Relaxed structures: Fm-3m TaC(100) on Pnma PtGe(001)

11 cells of TaC(100) on 5 of PtGe(001), with [01-3] along [1-10]; the film is strained by +1.2% and −3.3% in the plane and +0.4% along its normal. The learned potential PET-MAD placed the film on the substrate, for up to three pairs of terminations. DFT then relaxed up to 6 Å on each side of the interface, with the rest of the substrate held and the rest of the film rigid, and the same atoms of each slab alone.

The interface (66 C, 40 Ge, 40 Pt and 66 Ta atoms), relaxed in r2SCAN+rVV10:
212
Lattice="3.7128 5.7568 0 -14.8513 5.7568 0 0 0 38.4" pbc="T T F"
Ge -10.21 4.033 7.167
Ge -6.497 4.033 7.167
Ge -2.784 4.033 7.167
Ge 0.929 4.033 7.167
Ge -10.21 9.79 7.167
Pt -12.07 5.697 7.906
Pt -8.357 5.697 7.906
Pt -4.644 5.697 7.906
Pt -0.931 5.697 7.906
Pt 2.782 5.697 7.906
Pt -4.647 2.88 8.419
Pt -0.934 2.88 8.419
Pt -12.072 8.637 8.419
Pt -8.36 8.637 8.419
Pt -4.647 8.637 8.419
Ge -2.785 1.155 9.014
Ge -13.924 6.912 9.014
Ge -10.211 6.912 9.014
Ge -6.498 6.912 9.014
Ge -2.785 6.912 9.014
Ge -8.354 4.653 10.177
Ge -4.641 4.653 10.177
Ge -0.929 4.653 10.177
Ge 2.784 4.653 10.177
Ge -8.354 10.41 10.177
Pt -6.501 2.902 10.818
Pt -2.788 2.902 10.818
Pt 0.925 2.902 10.818
Pt -10.213 8.659 10.818
Pt -6.501 8.659 10.818
Pt -13.924 5.784 11.474
Pt -10.211 5.784 11.474
Pt -6.498 5.784 11.474
Pt -2.785 5.784 11.474
Pt 0.928 5.784 11.474
Ge -4.641 1.809 12.123
Ge -0.928 1.809 12.123
Ge -12.067 7.566 12.123
Ge -8.354 7.565 12.123
Ge -4.641 7.566 12.123
Ge -10.207 3.992 13.189
Ge -6.521 3.992 13.194
Ge -2.804 3.995 13.182
Ge 0.911 3.99 13.191
Ge -10.223 9.74 13.18
Pt -12.054 5.788 13.891
Pt -8.358 5.801 13.876
Pt -4.643 5.812 13.898
Pt -0.931 5.793 13.871
Pt 2.795 5.797 13.854
Pt -4.657 2.949 14.497
Pt -0.951 2.938 14.496
Pt -12.1 8.663 14.471
Pt -8.35 8.711 14.491
Pt -4.665 8.689 14.514
Ge -2.791 1.135 15.148
Ge -13.926 6.826 15.205
Ge -10.2 6.826 15.238
Ge -2.774 6.816 15.228
Ge -6.517 6.851 15.189
Ge 2.787 4.719 16.24
Ge -12.085 4.711 16.314
Ge -8.314 4.662 16.343
Ge -4.686 4.728 16.324
Ge -0.931 4.661 16.306
Pt -10.271 8.842 16.686
Pt -6.46 2.932 16.804
Pt -2.844 3.041 16.784
Pt 0.979 2.834 16.886
Pt -6.503 8.65 16.872
Pt 0.943 5.696 17.461
Pt -10.225 5.658 17.632
Pt -6.488 5.815 17.628
Pt -13.922 5.811 17.728
Pt -2.81 5.791 17.718
Ge -8.495 7.779 17.935
Ge -1.026 1.971 17.98
Ge -0.748 7.431 17.981
Ge -11.863 7.509 18.024
Ge -4.589 7.633 18.03
C -1.01 2.728 19.948
C -9.762 4.812 19.915
C 1.713 4.29 20.024
C -2.674 5.344 19.956
C -14.159 5.855 19.979
C -7.061 6.378 19.976
C -4.386 7.967 20.025
C -8.758 8.992 19.977
C -5.374 3.773 20.073
Ta -11.979 5.328 20.137
C 0.019 6.925 20.058
C -11.453 7.435 20.054
Ta -10.919 9.528 20.142
Ta 1.169 2.245 20.166
Ta -3.206 3.276 20.172
Ta -7.522 4.298 20.166
Ta -0.488 4.841 20.164
Ta -4.868 5.82 20.17
Ta 2.225 6.315 20.197
Ta -9.23 6.835 20.233
Ta -2.205 7.455 20.216
Ta -6.574 8.518 20.178
C -1.512 0.626 22.322
C 1.2 2.195 22.287
Ta -0.991 2.713 22.289
C -3.19 3.246 22.293
C -7.569 4.295 22.279
Ta 1.695 4.287 22.34
Ta -9.783 4.808 22.337
C -0.485 4.819 22.273
C -11.968 5.337 22.271
Ta -2.676 5.339 22.335
Ta -14.157 5.862 22.317
C -4.879 5.863 22.3
Ta -7.076 6.388 22.331
C -9.275 6.905 22.348
Ta 0.011 6.92 22.318
Ta -11.465 7.442 22.304
C -2.178 7.434 22.323
Ta -4.388 7.96 22.312
C -6.566 8.474 22.293
Ta -8.741 8.983 22.301
C -10.947 9.525 22.27
Ta -5.377 3.766 22.355
Ta -1.495 0.627 24.509
Ta 1.193 2.204 24.493
C -0.993 2.723 24.541
Ta -3.181 3.243 24.504
Ta -7.579 4.293 24.499
Ta -0.493 4.82 24.493
Ta -11.965 5.344 24.503
C -2.681 5.339 24.548
C -14.153 5.862 24.541
Ta -4.87 5.863 24.515
Ta -9.263 6.909 24.511
C -11.458 7.434 24.546
Ta -2.178 7.436 24.512
C -4.368 7.957 24.549
Ta -6.564 8.484 24.491
C -8.758 9.007 24.547
Ta -10.949 9.524 24.498
C -5.379 3.772 24.569
C 1.709 4.293 24.559
C -9.769 4.817 24.55
C -7.064 6.387 24.552
C 0.024 6.909 24.552
C -1.5 0.63 26.768
C 1.2 2.2 26.768
Ta -0.994 2.723 26.768
C -3.188 3.247 26.768
Ta -5.382 3.77 26.768
C -7.576 4.293 26.768
Ta 1.706 4.293 26.768
Ta -9.77 4.817 26.768
C -0.488 4.817 26.768
C -11.964 5.34 26.768
Ta -2.681 5.34 26.768
Ta -14.157 5.863 26.768
C -4.875 5.863 26.768
Ta -7.069 6.387 26.768
C -9.263 6.91 26.768
Ta 0.019 6.91 26.768
Ta -11.457 7.433 26.768
C -2.175 7.433 26.768
Ta -4.369 7.957 26.768
C -6.563 8.48 26.768
Ta -8.757 9.003 26.768
C -10.951 9.527 26.768
Ta -1.502 0.629 28.944
Ta 1.198 2.199 28.944
Ta -3.19 3.246 28.944
Ta -7.578 4.292 28.944
Ta -0.489 4.816 28.944
Ta -11.966 5.339 28.944
Ta -4.877 5.862 28.944
Ta -9.265 6.909 28.944
Ta -2.177 7.433 28.944
Ta -6.565 8.479 28.944
Ta -10.953 9.526 28.944
C -0.997 2.723 29.023
C -5.384 3.769 29.023
C 1.704 4.293 29.023
C -9.772 4.816 29.023
C -2.684 5.339 29.023
C -14.16 5.863 29.023
C -7.072 6.386 29.023
C 0.016 6.909 29.023
C -11.46 7.433 29.023
C -4.372 7.956 29.023
C -8.76 9.003 29.023
Ta -0.992 2.725 31.087
Ta -5.38 3.772 31.087
Ta 1.709 4.295 31.087
Ta -9.768 4.819 31.087
Ta -2.679 5.342 31.087
Ta -14.155 5.865 31.087
Ta -7.067 6.389 31.087
Ta 0.021 6.912 31.087
Ta -11.455 7.435 31.087
Ta -4.367 7.959 31.087
Ta -8.755 9.005 31.087
C -1.498 0.631 31.321
C 1.202 2.201 31.321
C -3.186 3.247 31.321
C -7.574 4.294 31.321
C -0.486 4.817 31.321
C -11.962 5.341 31.321
C -4.874 5.864 31.321
C -9.261 6.911 31.321
C -2.173 7.434 31.321
C -6.561 8.481 31.321
C -10.949 9.527 31.321

The strained slab of Fm-3m TaC(100) alone (66 C and 66 Ta atoms), relaxed in r2SCAN+rVV10:
132
Lattice="3.7128 5.7568 0 -14.8513 5.7568 0 0 0 25.6" pbc="T T F"
C -1.006 2.703 7.137
C -5.393 3.749 7.138
C 1.695 4.273 7.137
C -9.781 4.796 7.137
C -2.693 5.319 7.137
C -14.169 5.843 7.137
C -7.081 6.366 7.137
C 0.007 6.889 7.137
C -11.469 7.413 7.137
C -4.381 7.936 7.137
C -8.769 8.983 7.137
Ta 1.189 2.179 7.35
Ta -11.975 5.319 7.35
Ta -9.275 6.889 7.35
Ta -2.187 7.413 7.35
Ta -10.963 9.506 7.35
Ta -1.512 0.609 7.35
Ta -3.199 3.226 7.35
Ta -7.587 4.272 7.35
Ta -0.499 4.796 7.35
Ta -4.887 5.843 7.35
Ta -6.574 8.459 7.35
C -1.512 0.609 9.423
C 1.189 2.179 9.423
C -3.199 3.226 9.423
C -7.587 4.272 9.423
C -0.498 4.796 9.423
C -11.975 5.319 9.423
C -4.887 5.843 9.423
C -9.275 6.889 9.423
C -2.186 7.413 9.423
C -6.574 8.459 9.423
C -10.962 9.506 9.423
Ta -1.005 2.702 9.491
Ta -5.393 3.749 9.491
Ta 1.696 4.272 9.491
Ta -9.781 4.796 9.491
Ta -2.692 5.319 9.491
Ta -14.169 5.843 9.491
Ta -7.081 6.366 9.491
Ta 0.007 6.889 9.491
Ta -11.469 7.413 9.491
Ta -4.38 7.936 9.491
Ta -8.768 8.983 9.491
Ta -1.511 0.609 11.641
Ta 1.19 2.179 11.64
Ta -3.199 3.226 11.641
Ta -7.586 4.272 11.64
Ta -0.499 4.796 11.641
Ta -11.974 5.319 11.641
Ta -4.887 5.843 11.641
Ta -9.275 6.889 11.64
Ta -2.187 7.413 11.64
Ta -6.575 8.459 11.641
Ta -10.962 9.506 11.641
C -1.005 2.702 11.707
C -5.393 3.749 11.707
C 1.695 4.272 11.707
C -9.781 4.796 11.707
C -2.692 5.319 11.707
C -14.168 5.843 11.707
C -7.081 6.366 11.707
C 0.008 6.889 11.707
C -11.468 7.413 11.707
C -4.38 7.936 11.707
C -8.768 8.983 11.707
C -1.511 0.609 13.916
C 1.189 2.179 13.916
Ta -1.005 2.702 13.916
C -3.199 3.226 13.916
Ta -5.393 3.749 13.916
C -7.587 4.272 13.916
Ta 1.695 4.272 13.916
Ta -9.781 4.796 13.916
C -0.499 4.796 13.916
C -11.975 5.319 13.916
Ta -2.693 5.319 13.916
Ta -14.169 5.843 13.916
C -4.887 5.843 13.916
Ta -7.081 6.366 13.916
C -9.274 6.889 13.916
Ta 0.008 6.889 13.916
Ta -11.468 7.412 13.916
C -2.186 7.412 13.916
Ta -4.38 7.936 13.916
C -6.574 8.459 13.916
Ta -8.768 8.983 13.916
C -10.962 9.506 13.916
Ta -1.513 0.608 16.091
Ta 1.187 2.178 16.091
Ta -3.201 3.225 16.091
Ta -7.589 4.272 16.091
Ta -0.501 4.795 16.091
Ta -11.977 5.318 16.091
Ta -4.889 5.842 16.091
Ta -9.276 6.888 16.091
Ta -2.188 7.412 16.091
Ta -6.576 8.458 16.091
Ta -10.964 9.505 16.091
C -1.008 2.702 16.171
C -5.396 3.748 16.171
C 1.692 4.272 16.171
C -9.783 4.795 16.171
C -2.695 5.318 16.171
C -14.171 5.842 16.171
C -7.083 6.365 16.171
C 0.005 6.888 16.171
C -11.471 7.412 16.171
C -4.383 7.935 16.171
C -8.771 8.982 16.171
Ta -1.003 2.704 18.234
Ta -5.391 3.751 18.234
Ta 1.697 4.274 18.234
Ta -9.779 4.798 18.234
Ta -2.691 5.321 18.234
Ta -14.167 5.844 18.234
Ta -7.078 6.368 18.234
Ta 0.01 6.891 18.234
Ta -11.466 7.415 18.234
Ta -4.378 7.938 18.234
Ta -8.766 8.985 18.234
C -1.51 0.61 18.469
C 1.191 2.18 18.469
C -3.197 3.227 18.469
C -7.585 4.273 18.469
C -0.497 4.797 18.469
C -11.973 5.32 18.469
C -4.885 5.843 18.469
C -9.273 6.89 18.469
C -2.184 7.413 18.469
C -6.572 8.46 18.469
C -10.96 9.507 18.469
